Relaxed structures: I-42d AgInS2(101) on R-3m CuRhO2(01-12)

2 cells of AgInS2(101) on 4 of CuRhO2(01-12), with [010] along [01-1-1]; the film is strained by +1.4% and −3.0% in the plane and +0.8% along its normal. The learned potential PET-MAD placed the film on the substrate, for up to three pairs of terminations. DFT then relaxed up to 6 Å on each side of the interface, with the rest of the substrate held and the rest of the film rigid, and the same atoms of each slab alone.

The interface (20 Ag, 36 Cu, 20 In, 72 O, 36 Rh and 40 S atoms), relaxed in r2SCAN+rVV10:
224
Lattice="0 5.9614 0 -12.2877 0 0 0 0 60.48" pbc="T T F"
O -9.22 1.341 6.516
O -6.148 1.341 6.516
O -3.076 1.341 6.516
O -0.004 1.341 6.516
Rh -10.756 2.519 6.989
Rh -7.684 2.519 6.989
Rh -4.612 2.519 6.989
Rh -1.54 2.519 6.989
Cu -9.22 5.627 7.177
Cu -6.148 5.627 7.177
Cu -3.076 5.627 7.177
Cu -0.004 5.627 7.177
O -9.22 3.828 7.509
O -6.148 3.828 7.509
O -3.076 3.828 7.509
O -0.004 3.828 7.509
O -10.751 2.162 8.951
O -7.679 2.162 8.951
O -4.607 2.162 8.951
O -1.535 2.162 8.951
Cu -10.749 0.379 9.413
Cu -7.677 0.379 9.413
Cu -4.605 0.379 9.413
Cu -1.533 0.379 9.413
Rh -9.217 3.388 9.505
Rh -6.145 3.388 9.505
Rh -3.073 3.388 9.505
Rh -0.001 3.388 9.505
O -10.752 4.618 10.05
O -7.681 4.618 10.05
O -4.609 4.618 10.05
O -1.537 4.618 10.05
O -9.216 2.958 11.513
O -6.144 2.958 11.513
O -3.072 2.958 11.513
O 0 2.958 11.513
Cu -9.216 1.212 12.057
Cu -6.144 1.212 12.057
Cu -3.072 1.212 12.057
Cu 0 1.212 12.057
Rh -10.752 4.193 12.057
Rh -7.68 4.193 12.057
Rh -4.608 4.193 12.057
Rh -1.536 4.193 12.057
O -9.216 5.429 12.601
O -6.144 5.429 12.601
O -3.072 5.429 12.601
O 0 5.429 12.601
O -10.752 3.749 14.053
O -7.68 3.749 14.053
O -4.608 3.749 14.053
O -1.536 3.749 14.053
Cu -10.752 2.004 14.597
Cu -7.68 2.004 14.597
Cu -4.608 2.004 14.597
Cu -1.536 2.004 14.597
Rh -9.216 4.985 14.597
Rh -6.144 4.985 14.597
Rh -3.072 4.985 14.597
Rh 0 4.985 14.597
O -10.752 0.259 15.141
O -7.68 0.259 15.141
O -4.608 0.259 15.141
O -1.536 0.259 15.141
O -9.216 4.541 16.593
O -6.144 4.541 16.593
O -3.072 4.541 16.593
O 0 4.541 16.593
Cu -9.216 2.796 17.137
Cu -6.144 2.796 17.137
Cu -3.072 2.796 17.137
Cu 0 2.796 17.137
Rh -10.752 5.776 17.137
Rh -7.68 5.776 17.137
Rh -4.608 5.776 17.137
Rh -1.536 5.776 17.137
O -9.216 1.05 17.681
O -6.144 1.05 17.681
O -3.072 1.05 17.681
O 0 1.05 17.681
O -10.752 5.332 19.133
O -7.68 5.332 19.133
O -4.608 5.332 19.133
O -1.536 5.332 19.133
Rh -9.216 0.606 19.677
Rh -6.144 0.606 19.677
Rh -3.072 0.606 19.677
Rh 0 0.606 19.677
Cu -10.752 3.587 19.677
Cu -7.68 3.587 19.677
Cu -4.608 3.587 19.677
Cu -1.536 3.587 19.677
O -10.752 1.841 20.221
O -7.68 1.841 20.221
O -4.608 1.841 20.221
O -1.536 1.841 20.221
O -9.216 0.163 21.673
O -6.144 0.163 21.673
O -3.072 0.163 21.673
O 0 0.163 21.673
Rh -10.752 1.398 22.217
Rh -7.68 1.398 22.217
Rh -4.608 1.398 22.217
Rh -1.536 1.398 22.217
Cu -9.216 4.378 22.217
Cu -6.144 4.378 22.217
Cu -3.072 4.378 22.217
Cu 0 4.378 22.217
O -9.216 2.633 22.76
O -6.144 2.633 22.76
O -3.072 2.633 22.76
O 0 2.633 22.76
O -7.648 0.936 24.217
O -4.615 0.949 24.22
O -10.746 0.95 24.195
O -1.552 0.958 24.211
Rh -9.214 2.167 24.74
Rh 0 2.196 24.741
Cu -10.717 5.148 24.677
Cu -1.562 5.174 24.749
Rh -6.123 2.193 24.769
Rh -3.081 2.193 24.786
Cu -7.663 5.17 24.843
Cu -4.622 5.18 24.852
O -10.729 3.408 25.177
O -1.554 3.424 25.274
O -7.685 3.411 25.363
O -4.598 3.421 25.384
O -9.276 1.593 26.667
O -6.072 1.654 26.696
O -0.017 1.718 26.708
O -3.081 1.76 26.8
Cu -12.261 5.875 26.995
Cu -6.2 5.814 27.079
Cu -9.112 5.736 27.18
Cu -3.11 5.939 27.165
Rh -7.69 2.756 27.294
Rh -1.489 2.995 27.315
Rh -10.726 2.897 27.354
Rh -4.661 2.942 27.429
O -12.198 4.163 27.508
O -9.151 4.011 27.837
O -6.263 4.117 27.803
O -3.091 4.253 27.865
S -7.777 0.678 28.957
S -1.098 2.745 29.542
In -10.066 1.813 29.625
S -5.006 2.606 29.795
In -3.069 4.062 30.046
In -6.982 4.335 30.041
S -11.29 5.652 30.079
In -0.841 0.862 31.096
S -8.727 3.03 31.314
S -2.945 5.796 31.715
Ag -5.05 1.431 32.115
Ag -10.554 4.546 32.205
S -6.476 5.391 32.446
S -0.075 2.668 32.666
Ag -7.921 1.418 33.096
Ag -1.932 4.133 33.433
S -3.985 2.728 34
S -9.936 5.923 34.146
In -11.947 1.303 34.614
In -5.803 4.284 34.614
S -7.68 2.835 35.289
S -1.536 5.816 35.289
In -3.422 1.302 35.947
In -9.565 4.282 35.947
S -11.413 2.762 36.534
S -5.27 5.743 36.534
Ag -7.16 1.332 37.258
Ag -1.016 4.313 37.258
S -2.876 2.696 37.908
S -9.02 5.677 37.908
Ag -10.863 1.352 38.564
Ag -4.719 4.333 38.564
S -6.601 2.759 39.275
S -0.457 5.74 39.275
In -2.301 1.303 39.863
In -8.445 4.284 39.863
S -10.322 2.835 40.538
S -4.178 5.816 40.538
In -6.064 1.302 41.196
In -12.208 4.282 41.196
S -1.768 2.762 41.783
S -7.912 5.743 41.783
Ag -9.802 1.332 42.508
Ag -3.658 4.313 42.508
S -5.518 2.696 43.158
S -11.662 5.677 43.158
Ag -1.218 1.352 43.814
Ag -7.362 4.333 43.814
S -9.243 2.759 44.525
S -3.1 5.74 44.525
In -4.944 1.303 45.112
In -11.088 4.284 45.112
S -0.677 2.835 45.788
S -6.821 5.816 45.788
In -8.706 1.302 46.446
In -2.562 4.282 46.446
S -4.411 2.762 47.032
S -10.555 5.743 47.032
Ag -0.157 1.332 47.757
Ag -6.301 4.313 47.757
S -8.161 2.696 48.407
S -2.017 5.677 48.407
Ag -3.86 1.352 49.063
Ag -10.004 4.333 49.063
S -11.885 2.741 49.789
S -5.741 5.721 49.789
In -7.595 1.276 50.335
In -1.451 4.256 50.335
S -3.382 2.873 51.036
S -9.526 5.854 51.036
In -11.37 1.377 51.82
In -5.226 4.357 51.82
S -7.229 2.891 52.197
S -1.085 5.872 52.197
Ag -3.375 0.997 52.63
Ag -9.519 3.977 52.63
Ag -6.129 1.146 53.348
Ag -12.273 4.126 53.348
S -10.839 2.37 53.974
S -4.695 5.351 53.974

The strained slab of I-42d AgInS2(101) alone (20 Ag, 20 In and 40 S atoms), relaxed in r2SCAN+rVV10:
80
Lattice="0 5.9614 0 -12.2877 0 0 0 0 38.4" pbc="T T F"
S -1.134 2.93 6.651
S -7.278 5.911 6.652
S -5.031 2.749 7.608
S -11.173 5.73 7.609
In -9.078 0.943 7.837
In -2.935 3.923 7.835
In -0.635 1.292 8.374
In -6.779 4.274 8.376
S -8.786 2.967 9.135
S -2.643 5.947 9.133
Ag -4.663 1.541 9.789
Ag -10.809 4.519 9.79
S -0.168 2.673 10.416
S -6.31 5.655 10.417
Ag -8.135 1.361 10.989
Ag -1.991 4.343 10.988
S -3.908 2.816 11.826
S -10.053 5.797 11.826
In -11.957 1.299 12.389
In -5.813 4.28 12.389
S -7.69 2.832 13.064
S -1.546 5.812 13.064
In -3.432 1.298 13.722
In -9.575 4.279 13.722
S -11.424 2.759 14.309
S -5.28 5.74 14.309
Ag -7.17 1.329 15.033
Ag -1.026 4.309 15.033
S -2.886 2.693 15.683
S -9.03 5.673 15.683
Ag -10.873 1.349 16.339
Ag -4.729 4.33 16.339
S -6.611 2.756 17.05
S -0.467 5.737 17.05
In -2.312 1.299 17.638
In -8.456 4.28 17.638
S -10.332 2.832 18.314
S -4.188 5.812 18.314
In -6.074 1.298 18.971
In -12.218 4.279 18.971
S -1.778 2.759 19.558
S -7.922 5.74 19.558
Ag -9.812 1.329 20.283
Ag -3.668 4.309 20.283
S -5.528 2.693 20.933
S -11.672 5.673 20.933
Ag -1.228 1.349 21.589
Ag -7.372 4.33 21.589
S -9.254 2.756 22.3
S -3.11 5.737 22.3
In -4.954 1.299 22.887
In -11.098 4.28 22.887
S -0.687 2.832 23.563
S -6.831 5.812 23.563
In -8.716 1.298 24.221
In -2.573 4.279 24.221
S -4.421 2.759 24.807
S -10.565 5.74 24.807
Ag -0.167 1.329 25.532
Ag -6.311 4.309 25.532
S -8.171 2.693 26.182
S -2.027 5.673 26.182
Ag -3.871 1.349 26.838
Ag -10.014 4.33 26.838
S -11.895 2.737 27.564
S -5.751 5.718 27.564
In -7.605 1.272 28.11
In -1.461 4.253 28.11
S -3.392 2.869 28.811
S -9.536 5.85 28.811
In -11.38 1.373 29.595
In -5.237 4.354 29.595
S -7.239 2.888 29.972
S -1.095 5.868 29.972
Ag -3.385 0.993 30.405
Ag -9.529 3.974 30.405
Ag -6.139 1.142 31.122
Ag -12.283 4.123 31.122
S -10.849 2.367 31.749
S -4.705 5.348 31.749

The interface (20 Ag, 36 Cu, 20 In, 72 O, 36 Rh and 40 S atoms), relaxed in r2SCAN+rVV10:
224
Lattice="0 5.9614 0 -12.2877 0 0 0 0 61.44" pbc="T T F"
O -9.22 1.341 6.893
O -6.148 1.341 6.893
O -3.076 1.341 6.893
O -0.004 1.341 6.893
Rh -10.756 2.519 7.366
Rh -7.684 2.519 7.366
Rh -4.612 2.519 7.366
Rh -1.54 2.519 7.366
Cu -9.22 5.627 7.554
Cu -6.148 5.627 7.554
Cu -3.076 5.627 7.554
Cu -0.004 5.627 7.554
O -9.22 3.828 7.886
O -6.148 3.828 7.886
O -3.076 3.828 7.886
O -0.004 3.828 7.886
O -10.751 2.162 9.328
O -7.679 2.162 9.328
O -4.607 2.162 9.328
O -1.535 2.162 9.328
Cu -10.749 0.379 9.79
Cu -7.677 0.379 9.79
Cu -4.605 0.379 9.79
Cu -1.533 0.379 9.79
Rh -9.217 3.388 9.882
Rh -6.145 3.388 9.882
Rh -3.073 3.388 9.882
Rh -0.001 3.388 9.882
O -10.752 4.618 10.428
O -7.681 4.618 10.428
O -4.609 4.618 10.428
O -1.537 4.618 10.428
O -9.216 2.958 11.89
O -6.144 2.958 11.89
O -3.072 2.958 11.89
O 0 2.958 11.89
Cu -9.216 1.212 12.434
Cu -6.144 1.212 12.434
Cu -3.072 1.212 12.434
Cu 0 1.212 12.434
Rh -10.752 4.193 12.434
Rh -7.68 4.193 12.434
Rh -4.608 4.193 12.434
Rh -1.536 4.193 12.434
O -9.216 5.429 12.978
O -6.144 5.429 12.978
O -3.072 5.429 12.978
O 0 5.429 12.978
O -10.752 3.749 14.43
O -7.68 3.749 14.43
O -4.608 3.749 14.43
O -1.536 3.749 14.43
Cu -10.752 2.004 14.974
Cu -7.68 2.004 14.974
Cu -4.608 2.004 14.974
Cu -1.536 2.004 14.974
Rh -9.216 4.985 14.974
Rh -6.144 4.985 14.974
Rh -3.072 4.985 14.974
Rh 0 4.985 14.974
O -10.752 0.259 15.518
O -7.68 0.259 15.518
O -4.608 0.259 15.518
O -1.536 0.259 15.518
O -9.216 4.541 16.97
O -6.144 4.541 16.97
O -3.072 4.541 16.97
O 0 4.541 16.97
Cu -9.216 2.796 17.514
Cu -6.144 2.796 17.514
Cu -3.072 2.796 17.514
Cu 0 2.796 17.514
Rh -10.752 5.776 17.514
Rh -7.68 5.776 17.514
Rh -4.608 5.776 17.514
Rh -1.536 5.776 17.514
O -9.216 1.05 18.058
O -6.144 1.05 18.058
O -3.072 1.05 18.058
O 0 1.05 18.058
O -10.752 5.332 19.51
O -7.68 5.332 19.51
O -4.608 5.332 19.51
O -1.536 5.332 19.51
Rh -9.216 0.606 20.054
Rh -6.144 0.606 20.054
Rh -3.072 0.606 20.054
Rh 0 0.606 20.054
Cu -10.752 3.587 20.054
Cu -7.68 3.587 20.054
Cu -4.608 3.587 20.054
Cu -1.536 3.587 20.054
O -10.752 1.841 20.598
O -7.68 1.841 20.598
O -4.608 1.841 20.598
O -1.536 1.841 20.598
O -9.216 0.163 22.05
O -6.144 0.163 22.05
O -3.072 0.163 22.05
O 0 0.163 22.05
Rh -10.752 1.398 22.593
Rh -7.68 1.398 22.593
Rh -4.608 1.398 22.593
Rh -1.536 1.398 22.593
Cu -9.216 4.378 22.593
Cu -6.144 4.378 22.593
Cu -3.072 4.378 22.593
Cu 0 4.378 22.593
O -9.216 2.633 23.137
O -6.144 2.633 23.137
O -3.072 2.633 23.137
O 0 2.633 23.137
O -10.758 0.931 24.597
O -7.692 0.965 24.588
O -4.62 0.962 24.586
O -1.543 0.95 24.593
Rh -6.169 2.205 25.126
Rh -3.081 2.19 25.122
Cu -7.705 5.183 25.141
Rh -9.22 2.183 25.154
Rh -0.004 2.171 25.152
Cu -10.765 5.165 25.246
Cu -4.605 5.195 25.202
Cu -1.534 5.177 25.217
O -4.616 3.416 25.643
O -10.76 3.381 25.738
O -7.708 3.441 25.673
O -1.535 3.415 25.74
O -3.152 1.65 27.038
O -12.276 1.627 27.102
O -9.182 1.725 27.149
O -6.2 1.751 27.094
Cu -12.285 5.777 27.406
Cu -3.134 5.801 27.433
Cu -6.128 5.923 27.481
Rh -4.647 2.975 27.642
Cu -9.262 5.909 27.59
Rh -1.576 2.777 27.709
Rh -10.749 2.95 27.721
Rh -7.681 3.03 27.738
O -3.074 4.102 28.146
O -0.05 4.081 28.09
O -6.112 4.24 28.109
O -9.269 4.211 28.196
S -2.09 1.265 29.549
Ag -4.895 1.373 29.714
S -7.507 2.326 29.875
Ag -0.75 5.174 30.023
Ag -9.984 1.58 30.138
Ag -3.593 4.001 30.303
S -11.747 3.205 31.072
In -7.428 4.274 31.428
S -5.333 5.625 31.431
In -1.278 1.677 31.848
S -9.243 5.91 32.077
S -3.239 2.997 32.571
In -11.029 4.536 33.048
In -5.187 1.509 33.095
S -0.671 0.046 33.599
S -7.043 3.023 33.612
Ag -8.859 1.315 34.23
Ag -2.591 4.578 34.438
S -4.533 0.097 35.001
S -10.677 3.078 35.001
Ag -0.233 1.441 35.657
Ag -6.377 4.422 35.657
S -8.258 0.034 36.368
S -2.115 3.015 36.368
In -3.959 1.491 36.956
In -10.103 4.471 36.956
S -5.835 2.939 37.632
S -11.979 5.92 37.632
In -7.721 1.492 38.289
In -1.577 4.473 38.289
S -3.425 0.031 38.876
S -9.569 3.012 38.876
Ag -11.459 1.462 39.601
Ag -5.315 4.442 39.601
S -7.176 0.097 40.251
S -1.032 3.078 40.251
Ag -2.875 1.441 40.907
Ag -9.019 4.422 40.907
S -10.901 0.034 41.618
S -4.757 3.015 41.618
In -6.601 1.491 42.206
In -0.457 4.471 42.206
S -8.478 2.939 42.881
S -2.334 5.92 42.881
In -10.364 1.492 43.539
In -4.22 4.473 43.539
S -6.068 0.031 44.126
S -12.212 3.012 44.126
Ag -1.814 1.462 44.85
Ag -7.958 4.442 44.85
S -9.818 0.097 45.5
S -3.674 3.078 45.5
Ag -5.518 1.441 46.156
Ag -11.662 4.422 46.156
S -1.256 0.034 46.867
S -7.399 3.015 46.867
In -9.244 1.491 47.455
In -3.1 4.471 47.455
S -11.12 2.939 48.13
S -4.976 5.92 48.13
In -0.718 1.492 48.788
In -6.862 4.473 48.788
S -8.71 0.031 49.375
S -2.567 3.012 49.375
Ag -4.485 1.47 50.159
Ag -10.629 4.451 50.159
S -0.189 0.133 50.767
S -6.333 3.114 50.767
Ag -8.004 1.297 51.444
Ag -1.86 4.277 51.444
S -10.021 2.846 52.035
S -3.877 5.827 52.035
In -12.02 1.527 52.797
In -5.876 4.508 52.797
In -3.579 1.876 53.348
In -9.723 4.857 53.348
S -7.621 0.055 53.594
S -1.477 3.035 53.594
S -5.38 2.872 54.524
S -11.524 5.852 54.524

The strained slab of I-42d AgInS2(101) alone (20 Ag, 20 In and 40 S atoms), relaxed in r2SCAN+rVV10:
80
Lattice="0 5.9614 0 -12.2877 0 0 0 0 38.4" pbc="T T F"
S -1.959 0.449 6.654
S -8.105 3.429 6.655
Ag -6.67 1.671 7.277
Ag -0.526 4.652 7.273
Ag -9.412 1.819 8.012
Ag -3.266 4.799 8.014
S -11.704 2.91 8.421
S -5.56 5.889 8.423
In -1.417 1.443 8.806
In -7.563 4.424 8.806
S -3.256 2.923 9.609
S -9.4 5.905 9.607
In -5.197 1.542 10.286
In -11.34 4.523 10.285
S -0.898 0.082 10.836
S -7.043 3.063 10.836
Ag -8.937 1.49 11.566
Ag -2.793 4.471 11.566
S -4.647 0.13 12.224
S -10.791 3.111 12.224
Ag -0.347 1.474 12.88
Ag -6.491 4.455 12.88
S -8.373 0.067 13.591
S -2.229 3.048 13.591
In -4.073 1.523 14.179
In -10.217 4.504 14.179
S -5.95 2.972 14.854
S -12.094 5.952 14.854
In -7.835 1.525 15.512
In -1.692 4.505 15.512
S -3.54 0.064 16.099
S -9.684 3.044 16.099
Ag -11.574 1.494 16.823
Ag -5.43 4.475 16.823
S -7.29 0.13 17.473
S -1.146 3.111 17.473
Ag -2.99 1.474 18.129
Ag -9.133 4.455 18.129
S -11.015 0.067 18.84
S -4.871 3.048 18.84
In -6.715 1.523 19.428
In -0.572 4.504 19.428
S -8.592 2.972 20.103
S -2.448 5.952 20.103
In -10.478 1.525 20.761
In -4.334 4.505 20.761
S -6.182 0.064 21.348
S -0.038 3.044 21.348
Ag -1.928 1.494 22.073
Ag -8.072 4.475 22.073
S -9.932 0.13 22.723
S -3.789 3.111 22.723
Ag -5.632 1.474 23.378
Ag -11.776 4.455 23.378
S -1.37 0.067 24.09
S -7.514 3.048 24.09
In -9.358 1.523 24.677
In -3.214 4.504 24.677
S -11.235 2.972 25.353
S -5.091 5.952 25.353
In -0.833 1.525 26.011
In -6.977 4.505 26.011
S -8.825 0.064 26.597
S -2.681 3.044 26.597
Ag -4.599 1.503 27.382
Ag -10.743 4.484 27.382
S -0.304 0.165 27.989
S -6.447 3.146 27.989
Ag -8.118 1.329 28.667
Ag -1.974 4.31 28.667
S -10.135 2.879 29.257
S -3.991 5.86 29.257
In -12.134 1.56 30.02
In -5.99 4.54 30.02
In -3.693 1.909 30.571
In -9.837 4.889 30.571
S -7.736 0.087 30.817
S -1.592 3.068 30.817
S -5.495 2.904 31.746
S -11.638 5.885 31.746
